Relaxed structures: Lu on InGaAs2(001)

The contact is strained to fit the semiconductor's face, in one or more orientations, and the learned potential PET-MAD chose the terminations. DFT then relaxed each cell, with the semiconductor's middle held.

A periodic cell with two interfaces (As30Ga14In12Lu31), relaxed in r2SCAN:
87
Lattice="4.1541 4.1541 0 -8.3083 4.1541 0 -0.3984 2.8083 42.4176" pbc="T T T"
Ga 0 0 0
Ga -4.154 4.154 0
Ga 0 4.154 0
As -6.231 4.154 1.363
As -2.077 4.154 1.363
As 2.077 4.154 1.363
In -2.077 2.077 2.96
In -6.231 6.231 2.96
In -2.077 6.231 2.96
As 0 2.077 4.557
As -4.154 6.231 4.557
As 0 6.231 4.557
Ga -4.154 4.154 5.92
Ga 0 4.154 5.92
Ga -4.154 8.308 5.92
As 2.083 4.329 7.213
As -6.256 4.287 7.296
As -1.971 4.386 7.412
In -5.648 6.404 8.83
In -2.518 6.536 9.114
As -1.444 2.954 9.34
Lu 0.538 5.073 9.3
In -4.294 3.56 10.567
Ga -1.941 4.8 11.3
As 1.859 4.116 11.528
As -6.685 4.429 11.586
Lu -4.419 6.433 11.734
Lu -0.3 2.174 11.775
Ga 0.221 5.884 12.466
Lu -2.348 4.123 14.098
Lu -6.419 4.153 14.239
Lu 1.884 4.188 14.303
As -4.347 6.279 14.614
As -0.168 2.124 14.663
As -0.347 6.124 15.002
Lu -0.051 3.98 17.084
Lu -2.484 6.373 17.072
Lu -4.777 8.893 17.134
Lu -5.837 5.787 17.17
Lu -3.317 3.064 17.307
Lu 0.503 2.075 19.905
Lu -1.875 4.549 19.911
Lu 1.462 5.268 19.931
Lu -4.348 7.02 19.856
Lu -1.091 7.833 19.98
Lu -5.806 5.803 22.443
Lu -3.161 3.057 22.537
Lu 0.027 4.072 22.778
Lu -2.504 6.394 22.752
Lu -4.868 8.993 22.771
Lu -0.865 8.154 24.852
Lu -7.338 6.361 25.417
Lu 1.817 5.37 25.703
Lu -4.094 7.306 25.651
Lu -1.831 4.991 26
As 0.249 7.072 26.994
Ga 0.023 3.843 27.736
Ga -5.932 7.407 28.045
As -4.282 9.502 27.953
As -3.183 6.155 28.23
Lu -1.557 8.644 28.334
Lu 1.732 6.505 29.157
Ga -1.068 5.406 29.371
Lu -7.624 6.809 30.558
Lu -3.954 6.855 30.726
As -1.714 8.767 31.141
As -5.884 8.911 31.252
As -1.839 4.017 31.382
Lu -0.205 6.461 31.951
In -6.683 5.504 33.626
In -2.68 5.713 33.579
In -6.637 8.352 33.709
As -0.503 4.963 35.045
As -4.604 4.867 35.134
As -4.568 9.004 35.158
Ga -0.398 2.808 36.497
Ga -4.552 6.962 36.497
Ga -0.398 6.962 36.497
As -6.63 6.962 37.86
As -2.475 6.962 37.86
As 1.679 6.962 37.86
In -2.475 4.885 39.458
In 1.679 4.885 39.458
In -2.475 9.04 39.458
As -4.553 4.885 41.055
As -0.398 4.885 41.055
As -4.552 9.04 41.055
